Relaxed structures: P4mm BaTiO3(100) on Fd-3m C(100)

2 cells of BaTiO3(100) on 5 of C(100), with [01-1] along [01-3]; the film is strained by +0.1% and −1.5% in the plane and +1.0% along its normal. The learned potential PET-MAD placed the film on the substrate, for up to three pairs of terminations. DFT then relaxed up to 6 Å on each side of the interface, with the rest of the substrate held and the rest of the film rigid, and the same atoms of each slab alone.

The interface (10 Ba, 80 C, 10 H, 30 O and 10 Ti atoms), relaxed in r2SCAN+rVV10:
140
Lattice="2.5165 5.0329 0 -5.0329 2.5165 0 0 0 48" pbc="T T F"
H -0.246 1.26 6.898
H -2.762 3.776 6.898
H -0.246 3.776 6.898
H -2.762 6.292 6.898
H -0.246 6.293 6.898
H -1.362 1.256 7.663
H -3.878 3.772 7.663
H -1.362 3.772 7.663
H 1.154 3.772 7.663
H -1.362 6.288 7.663
C -2.368 1.259 7.915
C 0.148 1.259 7.915
C -2.368 3.776 7.915
C 0.148 3.776 7.915
C -2.368 6.292 7.915
C -2.522 2.517 8.75
C -0.005 2.517 8.75
C -2.522 5.034 8.75
C -0.005 5.033 8.75
C 2.511 5.034 8.75
C -3.776 2.517 9.649
C -1.26 2.517 9.649
C 1.256 2.517 9.649
C -1.26 5.033 9.649
C 1.256 5.033 9.649
C -1.258 1.258 10.532
C -3.774 3.774 10.532
C -1.258 3.775 10.532
C 1.259 3.775 10.532
C -1.258 6.291 10.532
C -2.517 1.258 11.42
C 0 1.258 11.42
C -2.517 3.774 11.42
C 0 3.774 11.42
C -2.517 6.291 11.42
C 0 0 12.306
C -2.517 2.517 12.306
C 0 2.517 12.306
C -2.517 5.033 12.306
C 0 5.033 12.306
C -3.775 2.517 13.196
C -1.258 2.517 13.196
C 1.258 2.517 13.196
C -1.258 5.033 13.196
C 1.258 5.033 13.196
C -1.258 1.258 14.086
C -3.775 3.775 14.086
C -1.258 3.775 14.086
C 1.258 3.775 14.086
C -1.258 6.291 14.086
C -2.516 1.258 14.975
C 0 1.258 14.975
C -2.517 3.775 14.975
C 0 3.775 14.975
C -2.517 6.291 14.975
C 0 0 15.865
C -2.517 2.517 15.865
C 0 2.517 15.865
C -2.517 5.033 15.865
C 0 5.033 15.865
C -3.775 2.517 16.755
C -1.258 2.517 16.755
C 1.258 2.517 16.755
C -1.258 5.033 16.755
C 1.258 5.033 16.755
C -1.265 1.261 17.638
C -1.263 3.784 17.649
C 1.264 3.774 17.632
C -3.77 3.766 17.651
C -1.258 6.288 17.651
C -0.008 1.243 18.501
C 0.009 3.807 18.5
C -2.512 6.252 18.539
C -2.52 1.286 18.552
C -2.516 3.768 18.585
C -0.012 2.544 19.311
C 0.01 5.094 19.42
C -2.542 7.471 19.389
C -2.508 2.534 19.514
C -2.514 5.003 19.5
C -1.161 2.547 20.303
C 1.182 2.524 20.321
C 1.253 5.01 20.314
C -3.826 2.487 20.395
C -1.194 5.05 20.39
C -4.372 3.772 20.921
C -0.776 1.258 21.036
C -0.819 3.784 21.185
C 0.891 3.777 21.157
C -1.359 6.281 21.299
O -1.503 3.686 22.434
O -0.701 6.341 22.551
Ti -2.779 5.865 22.802
Ti -1.102 1.817 23.141
O 0.664 2.297 23.284
O 1.808 5.002 23.374
O -1.499 1.942 24.986
Ba -3.832 3.073 25.141
Ba -0.09 4.369 25.069
O -2.507 5.566 25.16
O 0.479 2.474 27.043
O 1.766 5.044 27.038
Ti -2.522 5.57 27.024
O -1.992 3.736 27.125
O -0.728 6.247 27.123
Ti -1.298 1.819 27.162
O -1.37 1.857 29.104
Ba -3.827 3.08 29.08
Ba -0.052 4.338 29.08
O -2.628 5.632 29.104
Ti -1.255 1.786 31.072
O 0.484 2.497 31.101
O -2.014 3.777 31.101
O 1.761 5.035 31.101
Ti -2.513 5.561 31.072
O -0.775 6.272 31.101
O -1.37 1.857 33.119
Ba -3.827 3.08 33.094
Ba -0.052 4.338 33.094
O -2.628 5.632 33.119
Ti -1.255 1.786 35.086
O 0.484 2.497 35.115
O -2.014 3.777 35.116
O 1.761 5.035 35.116
Ti -2.513 5.561 35.086
O -0.775 6.272 35.115
O -1.369 1.856 37.095
Ba -3.839 3.088 37.082
Ba -0.064 4.347 37.082
O -2.628 5.631 37.095
Ti -1.306 1.82 39.133
O 0.516 2.475 39.128
O -1.994 3.749 39.128
O 1.781 5.007 39.128
Ti -2.564 5.595 39.133
O -0.742 6.25 39.128
O -1.368 1.855 41.044
Ba -3.845 3.093 41.003
Ba -0.07 4.351 41.003
O -2.626 5.629 41.044

The strained slab of P4mm BaTiO3(100) alone (10 Ba, 30 O and 10 Ti atoms), relaxed in r2SCAN+rVV10:
50
Lattice="2.5165 5.0329 0 -5.0329 2.5165 0 0 0 32" pbc="T T F"
O 0.441 2.516 7.034
O -2.05 3.825 7.034
O 1.725 5.084 7.034
O -0.817 6.292 7.034
Ti -1.235 1.814 7.152
Ti -2.494 5.588 7.152
O -1.363 1.878 9.033
Ba -3.827 3.109 8.951
Ba -0.053 4.368 8.951
O -2.621 5.652 9.033
O 0.497 2.498 11.033
O -2.001 3.793 11.034
O 1.773 5.052 11.034
O -0.761 6.273 11.033
Ti -1.237 1.813 11.055
Ti -2.496 5.588 11.055
O -1.359 1.878 13.035
Ba -3.816 3.101 13.01
Ba -0.042 4.359 13.01
O -2.617 5.653 13.035
Ti -1.244 1.807 15.002
O 0.494 2.518 15.031
O -2.004 3.798 15.032
O 1.771 5.056 15.032
Ti -2.502 5.582 15.002
O -0.764 6.293 15.031
O -1.359 1.878 17.05
Ba -3.816 3.101 17.025
Ba -0.042 4.359 17.025
O -2.617 5.653 17.05
Ti -1.244 1.807 19.017
O 0.494 2.518 19.046
O -2.004 3.798 19.046
O 1.771 5.056 19.046
Ti -2.502 5.582 19.017
O -0.764 6.293 19.046
O -1.359 1.877 21.025
Ba -3.828 3.109 21.013
Ba -0.053 4.368 21.013
O -2.617 5.652 21.025
Ti -1.295 1.841 23.064
O 0.527 2.496 23.059
O -1.983 3.77 23.059
O 1.791 5.028 23.059
Ti -2.554 5.616 23.064
O -0.731 6.271 23.059
Ba -3.834 3.114 24.933
Ba -0.059 4.372 24.933
O -1.358 1.875 24.974
O -2.616 5.65 24.974

The strained slab of P4mm BaTiO3(100) alone (10 Ba, 30 O and 10 Ti atoms), relaxed in r2SCAN+rVV10:
50
Lattice="2.5165 5.0329 0 -5.0329 2.5165 0 0 0 32" pbc="T T F"
O -3.278 2.509 7.007
O 0.497 3.767 7.007
Ba -0.793 1.266 7.051
Ba -2.051 5.04 7.051
Ti -3.33 2.535 8.91
O -1.386 3.143 8.93
Ti 0.445 3.793 8.91
O -3.909 4.389 8.93
O -0.134 5.647 8.93
O -2.644 6.918 8.93
Ba -0.799 1.268 10.98
O -3.274 2.507 10.962
O 0.501 3.765 10.962
Ba -2.058 5.042 10.98
Ti -3.39 2.554 12.936
Ti 0.385 3.812 12.936
O -1.342 3.14 12.966
O -3.864 4.371 12.965
O -0.089 5.629 12.965
O -2.6 6.915 12.966
Ba -0.812 1.272 14.959
O -3.264 2.504 14.984
O 0.51 3.762 14.984
Ba -2.07 5.047 14.959
Ti -3.39 2.554 16.951
O -1.342 3.14 16.98
Ti 0.385 3.812 16.951
O -3.864 4.371 16.98
O -0.089 5.629 16.98
O -2.6 6.915 16.98
Ba -0.812 1.272 18.973
O -3.264 2.504 18.998
O 0.51 3.762 18.998
Ba -2.07 5.047 18.973
Ti -3.391 2.561 20.948
Ti 0.383 3.819 20.948
O -1.34 3.136 20.977
O -3.876 4.36 20.977
O -0.101 5.618 20.977
O -2.598 6.911 20.977
Ba -0.802 1.271 23.048
O -3.261 2.501 22.979
O 0.514 3.759 22.979
Ba -2.06 5.046 23.048
Ti -3.388 2.564 24.858
Ti 0.387 3.822 24.858
O -1.291 3.119 24.985
O -3.833 4.326 24.985
O -0.058 5.584 24.985
O -2.549 6.893 24.985
